Relaxed structures: Pm-3m Sc3InN(110) on I-42d ZnGeAs2(110)

3 cells of Sc3InN(110) on 2 of ZnGeAs2(110), with [1-11] along [1-10]; the film is strained by +3.7% and +2.4% in the plane and −1.2% along its normal. The learned potential PET-MAD placed the film on the substrate, for up to three pairs of terminations. DFT then relaxed up to 6 Å on each side of the interface, with the rest of the substrate held and the rest of the film rigid, and the same atoms of each slab alone.

The interface (48 As, 24 Ge, 12 In, 12 N, 36 Sc and 24 Zn atoms), relaxed in r2SCAN+rVV10:
156
Lattice="4.6568 6.5018 0 -9.0777 6.5018 0 0 0 50.4" pbc="T T F"
As -5.522 3.976 7.361
As 1.345 3.976 7.361
As -3.226 7.156 7.595
As 3.641 7.156 7.595
Zn -0.749 3.065 8.134
Zn -2.96 9.567 8.134
Ge -5.356 6.154 8.157
Ge 1.511 6.154 8.157
Zn -4.604 3.311 9.583
Zn 2.263 3.311 9.583
As -2.263 4.05 9.732
Ge -9.039 6.493 9.691
Ge -2.172 6.493 9.691
As -6.753 7.349 9.708
As 0.114 7.349 9.708
As -4.473 10.552 9.732
Ge -1.115 3.236 11.72
As 1.192 4.051 11.695
Zn -5.63 6.501 11.729
Zn 1.238 6.501 11.729
As -3.323 7.297 11.716
As 3.544 7.297 11.716
Ge -3.326 9.738 11.72
As -1.019 10.553 11.695
Zn 0 0 13.714
Ge -4.539 3.251 13.714
Ge 2.328 3.251 13.714
As -2.241 4.062 13.711
Zn -2.21 6.502 13.714
As -6.777 7.317 13.716
As 0.09 7.317 13.716
As -4.452 10.563 13.711
Zn -1.105 3.251 15.713
As -5.672 4.066 15.71
As 1.195 4.066 15.71
Ge -5.644 6.502 15.713
Ge 1.223 6.502 15.713
As -3.347 7.312 15.715
As 3.521 7.312 15.715
Zn -3.316 9.753 15.713
Ge 0 0 17.712
Zn -4.539 3.251 17.712
Zn 2.328 3.251 17.712
As -2.239 4.066 17.715
Ge -2.21 6.502 17.712
As -6.78 7.312 17.71
As 0.087 7.312 17.71
As -4.449 10.568 17.715
As -1.133 0.815 19.709
Ge -1.105 3.251 19.712
As 1.192 4.062 19.714
Zn -5.644 6.502 19.712
Zn 1.223 6.502 19.712
As -3.344 7.317 19.709
Ge -3.316 9.753 19.712
As -1.018 10.563 19.714
Zn 0 0 21.711
Ge -4.539 3.251 21.711
Ge 2.328 3.251 21.711
As -2.241 4.062 21.708
Zn -2.21 6.502 21.711
As -6.777 7.317 21.714
As 0.09 7.317 21.714
As -4.452 10.563 21.708
Zn -1.105 3.251 23.71
As -5.672 4.066 23.708
As 1.195 4.066 23.708
Ge -5.644 6.502 23.71
Ge 1.223 6.502 23.71
As -3.347 7.312 23.713
As 3.521 7.312 23.713
Zn -3.316 9.753 23.71
Zn -4.482 3.236 25.612
As -2.206 4.055 25.736
Ge -2.188 6.491 25.731
As -6.788 7.311 25.732
As 0.106 7.342 25.662
Zn -6.741 9.734 25.696
As -4.477 10.582 25.652
Ge -0.021 0.02 25.787
As -1.067 10.479 27.513
Zn 1.312 6.557 27.605
Ge -3.373 9.685 27.609
As 1.232 4.146 27.655
Zn -5.636 6.387 27.658
As -3.353 7.242 27.746
Ge -1.026 3.325 27.75
As -1.012 0.871 27.968
Ge -0.002 9.572 29.484
As 0.011 7.227 29.601
As -4.412 10.63 29.573
As -2.229 3.995 29.816
Ge 2.155 4.235 29.88
Zn -8.7 6.471 30.017
As -6.301 6.716 29.982
Zn -2.319 6.777 29.998
Sc -4.435 5.098 31.101
Sc 2.137 6.866 31.055
Sc -5.493 8.871 31.182
Sc -0.328 8.539 32.167
Sc 1.261 4.201 32.418
In -1.98 3.158 32.549
Sc -6.636 6.418 32.568
N 0.651 6.379 32.646
In -3.252 7.439 32.606
In -4.842 11.851 32.627
N -5.615 4.367 32.698
N -6.998 8.609 32.77
Sc -0.983 5.874 33.949
Sc 0.398 1.605 34.001
Sc -2.499 10.176 33.967
Sc -4.116 4.797 34.135
Sc 2.001 7.002 34.122
Sc -5.559 9.13 34.189
Sc -1.77 3.229 35.646
Sc -3.215 7.518 35.628
In -0.193 8.614 35.626
Sc -4.702 11.893 35.623
N -1.059 1.065 35.655
In 1.286 4.289 35.655
N -2.502 5.364 35.652
In -6.325 6.449 35.686
N -3.971 9.699 35.661
Sc 0.523 1.589 37.198
Sc -4.017 4.841 37.199
Sc -0.951 5.923 37.198
Sc 2.113 7.008 37.199
Sc -5.491 9.176 37.199
Sc -2.425 10.258 37.198
In -1.802 3.196 38.747
N -5.565 4.29 38.735
Sc 1.318 4.296 38.733
Sc -6.286 6.463 38.733
N 0.566 6.457 38.735
In -3.276 7.531 38.747
N -7.038 8.624 38.735
Sc -0.155 8.63 38.733
In -4.749 11.866 38.747
Sc 0.416 1.554 40.157
Sc -1.058 5.888 40.157
Sc -2.531 10.223 40.157
Sc -4.175 4.78 40.498
Sc 1.956 6.947 40.498
Sc -5.649 9.114 40.498
N -0.951 1.063 41.802
In 1.159 4.232 41.786
N -2.424 5.397 41.802
In -6.445 6.399 41.786
In -0.315 8.566 41.786
N -3.898 9.732 41.802
Sc -1.867 3.178 41.869
Sc -3.34 7.513 41.869
Sc -4.814 11.847 41.869
Sc 0.592 1.607 43.057
Sc -0.882 5.942 43.057
Sc -2.355 10.277 43.057

The strained slab of Pm-3m Sc3InN(110) alone (12 In, 12 N and 36 Sc atoms), relaxed in r2SCAN+rVV10:
60
Lattice="4.6568 6.5018 0 -9.0777 6.5018 0 0 0 25.6" pbc="T T F"
Sc -4.002 4.816 6.836
Sc 2.129 6.983 6.836
Sc -5.475 9.15 6.836
In -1.842 3.146 8.155
N -5.449 4.303 8.18
Sc 1.269 4.259 8.15
Sc -6.335 6.426 8.15
N 0.682 6.47 8.18
In -3.315 7.481 8.155
N -6.922 8.637 8.18
Sc -0.204 8.593 8.15
In -4.789 11.815 8.155
Sc 0.43 1.526 9.506
Sc -1.044 5.86 9.506
Sc -2.517 10.195 9.506
Sc -4.05 4.803 9.798
Sc 2.08 6.97 9.798
Sc -5.524 9.137 9.797
N -0.986 1.031 11.248
In 1.31 4.271 11.245
N -2.46 5.365 11.248
In -6.294 6.439 11.245
In -0.163 8.606 11.245
N -3.933 9.7 11.248
Sc -1.712 3.199 11.251
Sc -3.185 7.533 11.251
Sc -4.659 11.868 11.251
Sc 0.566 1.579 12.802
Sc -3.974 4.831 12.803
Sc -0.908 5.913 12.802
Sc 2.156 6.998 12.803
Sc -5.448 9.166 12.803
Sc -2.381 10.248 12.802
N -5.521 4.28 14.339
Sc 1.361 4.285 14.336
N 0.609 6.447 14.339
Sc -6.243 6.453 14.336
N -6.995 8.614 14.339
Sc -0.112 8.62 14.336
In -1.759 3.186 14.351
In -3.232 7.521 14.351
In -4.706 11.855 14.351
Sc 0.459 1.544 15.761
Sc -1.014 5.878 15.761
Sc -2.488 10.213 15.761
Sc -4.132 4.77 16.102
Sc 1.999 6.937 16.102
Sc -5.606 9.104 16.102
N -0.908 1.053 17.406
In 1.202 4.221 17.39
N -2.381 5.387 17.406
In -6.402 6.389 17.39
In -0.272 8.556 17.39
N -3.855 9.722 17.406
Sc -1.823 3.168 17.473
Sc -3.297 7.503 17.473
Sc -4.771 11.837 17.473
Sc 0.635 1.597 18.661
Sc -0.839 5.932 18.661
Sc -2.312 10.266 18.661
